Relaxed structures from a DFT study of CH3CHCH2 adsorbed on Ru(10-11)

They can include metastable forms and reference structures, such as a clean host or a free molecule. Learned potentials proposed many of the starting structures, and made any amorphous part.

A slab (C3H6Ru56), relaxed in rev-vdW-DF2 with the first 28 atoms held:
65
Lattice="9.7555 0 0 -4.8777 9.4871 0 0 0 22.5" pbc="T T F"
Ru 3.493 0 6
Ru 8.371 1.355 6
Ru 3.493 2.711 6
Ru -1.385 4.066 6
Ru 3.493 5.421 6
Ru -1.385 6.777 6
Ru 3.493 8.132 6
Ru 0.866 0 6.343
Ru 5.743 1.355 6.343
Ru 0.866 2.711 6.343
Ru 5.744 4.066 6.343
Ru 0.866 5.421 6.343
Ru 5.744 6.777 6.343
Ru 0.866 8.132 6.343
Ru 7.241 0 8.058
Ru 2.363 1.355 8.058
Ru 7.241 2.711 8.058
Ru 2.363 4.066 8.058
Ru -2.515 5.421 8.058
Ru 2.363 6.777 8.058
Ru -2.515 8.132 8.058
Ru 4.614 0 8.401
Ru -0.264 1.355 8.401
Ru 4.614 2.711 8.401
Ru -0.264 4.066 8.401
Ru 4.614 5.421 8.401
Ru -0.264 6.777 8.401
Ru 4.614 8.132 8.401
Ru 1.218 2.723 10.119
Ru 1.229 5.419 10.148
Ru 1.232 0.015 10.16
Ru 6.098 1.37 10.158
Ru 6.104 4.06 10.17
Ru 6.098 6.786 10.156
Ru 1.222 8.142 10.154
Ru 8.357 0.004 10.481
Ru 3.462 1.373 10.492
Ru -1.396 2.715 10.483
Ru 3.486 4.072 10.488
Ru -1.412 5.429 10.486
Ru 3.476 6.782 10.483
Ru -1.41 8.139 10.482
Ru 0.105 1.363 12.137
Ru 0.158 4.062 12.139
Ru 5.024 5.441 12.137
Ru 0.139 6.776 12.137
Ru 5.011 8.145 12.143
Ru 0.157 9.47 12.118
Ru 5.009 2.718 12.206
Ru 7.243 1.352 12.43
Ru 7.255 4.078 12.437
Ru 2.344 5.443 12.422
Ru -2.53 6.785 12.427
Ru 2.353 8.131 12.428
Ru 2.33 2.726 12.541
Ru -2.51 9.48 12.473
H 4.734 2.162 14.09
C 3.665 2.565 14.226
H 3.127 0.435 14.291
C 2.68 1.486 14.279
H 4.198 4.551 14.922
H 1.872 1.576 15.012
C 3.627 3.672 15.257
H 2.592 3.988 15.457
H 4.067 3.325 16.21

A slab (C3H6Ru56), relaxed in rev-vdW-DF2 with the first 28 atoms held:
65
Lattice="9.7555 0 0 -4.8777 9.4871 0 0 0 22.5" pbc="T T F"
Ru 3.493 0 6
Ru 8.371 1.355 6
Ru 3.493 2.711 6
Ru -1.385 4.066 6
Ru 3.493 5.421 6
Ru -1.385 6.777 6
Ru 3.493 8.132 6
Ru 0.866 0 6.343
Ru 5.743 1.355 6.343
Ru 0.866 2.711 6.343
Ru 5.744 4.066 6.343
Ru 0.866 5.421 6.343
Ru 5.744 6.777 6.343
Ru 0.866 8.132 6.343
Ru 7.241 0 8.058
Ru 2.363 1.355 8.058
Ru 7.241 2.711 8.058
Ru 2.363 4.066 8.058
Ru -2.515 5.421 8.058
Ru 2.363 6.777 8.058
Ru -2.515 8.132 8.058
Ru 4.614 0 8.401
Ru -0.264 1.355 8.401
Ru 4.614 2.711 8.401
Ru -0.264 4.066 8.401
Ru 4.614 5.421 8.401
Ru -0.264 6.777 8.401
Ru 4.614 8.132 8.401
Ru 6.111 4.074 10.145
Ru 1.217 0.007 10.154
Ru 6.102 1.366 10.155
Ru 1.23 2.719 10.152
Ru 1.232 5.427 10.175
Ru 6.098 6.778 10.158
Ru 1.218 8.139 10.152
Ru 3.466 1.361 10.497
Ru -1.393 2.713 10.483
Ru 3.479 4.057 10.471
Ru -1.391 5.433 10.481
Ru 3.463 6.775 10.492
Ru -1.407 8.146 10.487
Ru 3.472 9.485 10.49
Ru 5.006 0.015 12.147
Ru 0.131 1.358 12.142
Ru 5.031 2.714 12.129
Ru 0.093 4.067 12.137
Ru 5.019 5.423 12.13
Ru 0.116 6.8 12.143
Ru 5.006 8.13 12.146
Ru 7.229 1.363 12.431
Ru 7.224 4.073 12.428
Ru -2.532 6.784 12.432
Ru 2.336 8.163 12.425
Ru -2.538 9.484 12.43
Ru 2.356 2.696 12.469
Ru 2.372 5.449 12.533
C 2.699 4.155 14.292
H 2.237 3.119 14.418
C 1.808 5.245 14.613
H 3.722 4.187 14.678
H 0.744 4.983 14.712
H 3.318 6.626 15.335
H 1.658 7.283 15.334
C 2.26 6.376 15.504
H 2.141 6.093 16.566

A slab (C3H6Ru56), relaxed in rev-vdW-DF2 with the first 28 atoms held:
65
Lattice="9.7555 0 0 -4.8777 9.4871 0 0 0 22.5" pbc="T T F"
Ru 3.493 0 6
Ru 8.371 1.355 6
Ru 3.493 2.711 6
Ru -1.385 4.066 6
Ru 3.493 5.421 6
Ru -1.385 6.777 6
Ru 3.493 8.132 6
Ru 0.866 0 6.343
Ru 5.743 1.355 6.343
Ru 0.866 2.711 6.343
Ru 5.744 4.066 6.343
Ru 0.866 5.421 6.343
Ru 5.744 6.777 6.343
Ru 0.866 8.132 6.343
Ru 7.241 0 8.058
Ru 2.363 1.355 8.058
Ru 7.241 2.711 8.058
Ru 2.363 4.066 8.058
Ru -2.515 5.421 8.058
Ru 2.363 6.777 8.058
Ru -2.515 8.132 8.058
Ru 4.614 0 8.401
Ru -0.264 1.355 8.401
Ru 4.614 2.711 8.401
Ru -0.264 4.066 8.401
Ru 4.614 5.421 8.401
Ru -0.264 6.777 8.401
Ru 4.614 8.132 8.401
Ru 6.098 1.368 10.121
Ru 6.106 4.063 10.147
Ru 1.22 0.013 10.156
Ru 1.227 2.706 10.168
Ru 1.221 5.429 10.156
Ru 6.098 6.785 10.154
Ru 1.231 8.146 10.159
Ru 8.34 0.018 10.493
Ru 3.481 1.359 10.482
Ru -1.391 2.72 10.485
Ru 3.466 4.074 10.486
Ru -1.401 5.425 10.486
Ru 3.467 6.784 10.484
Ru -1.4 8.134 10.479
Ru 4.978 0.006 12.136
Ru 5.033 2.708 12.139
Ru 0.143 4.086 12.139
Ru 5.018 5.419 12.139
Ru 0.136 6.79 12.142
Ru 5.034 8.114 12.119
Ru 0.136 1.36 12.211
Ru 2.377 2.725 12.436
Ru 7.222 4.085 12.425
Ru 2.348 5.428 12.428
Ru -2.523 6.775 12.427
Ru -2.513 9.482 12.428
Ru 7.201 1.366 12.537
Ru 2.366 8.133 12.47
H -0.106 0.814 14.124
C 8.581 1.216 14.184
C 7.546 0.195 14.324
H 3.104 8.622 14.271
H 8.537 2.086 14.847
H 0.754 9.172 15.215
C 6.507 0.318 15.42
H 6.161 1.357 15.519
H 6.937 0.002 16.388

A slab (C3H6Ru56), relaxed in rev-vdW-DF2 with the first 28 atoms held:
65
Lattice="9.7555 0 0 -4.8777 9.4871 0 0 0 22.5" pbc="T T F"
Ru 3.493 0 6
Ru 8.371 1.355 6
Ru 3.493 2.711 6
Ru -1.385 4.066 6
Ru 3.493 5.421 6
Ru -1.385 6.777 6
Ru 3.493 8.132 6
Ru 0.866 0 6.343
Ru 5.743 1.355 6.343
Ru 0.866 2.711 6.343
Ru 5.744 4.066 6.343
Ru 0.866 5.421 6.343
Ru 5.744 6.777 6.343
Ru 0.866 8.132 6.343
Ru 7.241 0 8.058
Ru 2.363 1.355 8.058
Ru 7.241 2.711 8.058
Ru 2.363 4.066 8.058
Ru -2.515 5.421 8.058
Ru 2.363 6.777 8.058
Ru -2.515 8.132 8.058
Ru 4.614 0 8.401
Ru -0.264 1.355 8.401
Ru 4.614 2.711 8.401
Ru -0.264 4.066 8.401
Ru 4.614 5.421 8.401
Ru -0.264 6.777 8.401
Ru 4.614 8.132 8.401
Ru 6.083 4.072 10.118
Ru 1.229 5.427 10.146
Ru 1.218 0.011 10.154
Ru 6.098 1.37 10.159
Ru 1.23 2.723 10.15
Ru 6.102 6.779 10.17
Ru 1.216 8.137 10.151
Ru 8.349 0.008 10.483
Ru 3.486 1.367 10.495
Ru 8.348 2.726 10.488
Ru 3.494 4.073 10.5
Ru -1.412 5.41 10.496
Ru 3.486 6.778 10.486
Ru -1.41 8.132 10.494
Ru 0.127 1.373 12.144
Ru 0.145 4.075 12.148
Ru 0.146 6.776 12.139
Ru 5.007 8.151 12.144
Ru 0.131 9.483 12.147
Ru 5.027 2.694 12.171
Ru 5.012 5.445 12.17
Ru 2.336 0.025 12.426
Ru 7.247 1.307 12.424
Ru 2.336 2.716 12.424
Ru 2.332 5.431 12.421
Ru -2.491 6.839 12.444
Ru 2.341 8.138 12.425
Ru 7.28 4.058 12.532
C 5.684 4.195 14.044
H 4.999 5.105 14.161
H 5.12 3.28 14.346
C 7.016 4.38 14.616
H -2.757 6.574 14.606
H 7.43 3.513 15.146
C -2.351 5.711 15.201
H -1.261 5.823 15.271
H -2.787 5.854 16.208

A slab (C3H6Ru56), relaxed in rev-vdW-DF2 with the first 28 atoms held:
65
Lattice="9.7555 0 0 -4.8777 9.4871 0 0 0 22.5" pbc="T T F"
Ru 3.493 0 6
Ru 8.371 1.355 6
Ru 3.493 2.711 6
Ru -1.385 4.066 6
Ru 3.493 5.421 6
Ru -1.385 6.777 6
Ru 3.493 8.132 6
Ru 0.866 0 6.343
Ru 5.743 1.355 6.343
Ru 0.866 2.711 6.343
Ru 5.744 4.066 6.343
Ru 0.866 5.421 6.343
Ru 5.744 6.777 6.343
Ru 0.866 8.132 6.343
Ru 7.241 0 8.058
Ru 2.363 1.355 8.058
Ru 7.241 2.711 8.058
Ru 2.363 4.066 8.058
Ru -2.515 5.421 8.058
Ru 2.363 6.777 8.058
Ru -2.515 8.132 8.058
Ru 4.614 0 8.401
Ru -0.264 1.355 8.401
Ru 4.614 2.711 8.401
Ru -0.264 4.066 8.401
Ru 4.614 5.421 8.401
Ru -0.264 6.777 8.401
Ru 4.614 8.132 8.401
Ru 1.233 8.139 10.141
Ru 1.229 0.004 10.161
Ru 6.102 1.36 10.156
Ru 1.219 2.719 10.154
Ru 6.098 4.076 10.153
Ru 1.223 5.434 10.158
Ru 6.109 6.786 10.173
Ru 8.364 0.006 10.484
Ru 3.466 1.36 10.495
Ru 8.351 2.722 10.487
Ru 3.473 4.064 10.484
Ru -1.414 5.432 10.491
Ru 3.492 6.778 10.485
Ru -1.399 8.149 10.469
Ru 5.034 0.009 12.126
Ru 0.129 1.37 12.143
Ru 5.008 2.708 12.146
Ru 0.124 4.081 12.145
Ru 5.002 5.406 12.142
Ru 0.142 6.782 12.128
Ru 4.982 8.147 12.155
Ru 7.228 1.364 12.433
Ru 2.339 2.727 12.428
Ru 7.215 4.049 12.427
Ru 2.347 5.425 12.429
Ru 2.339 8.137 12.417
Ru 2.364 0.04 12.47
Ru -2.502 6.771 12.543
C -2.088 8.081 14.285
H 4.882 8.034 14.463
H -2.536 9.115 14.454
C -2.961 6.989 14.64
H -1.04 8.046 14.593
H 4.755 6.34 15.023
H -2.478 6.14 15.14
C 5.379 7.244 15.08
H 5.351 7.621 16.12
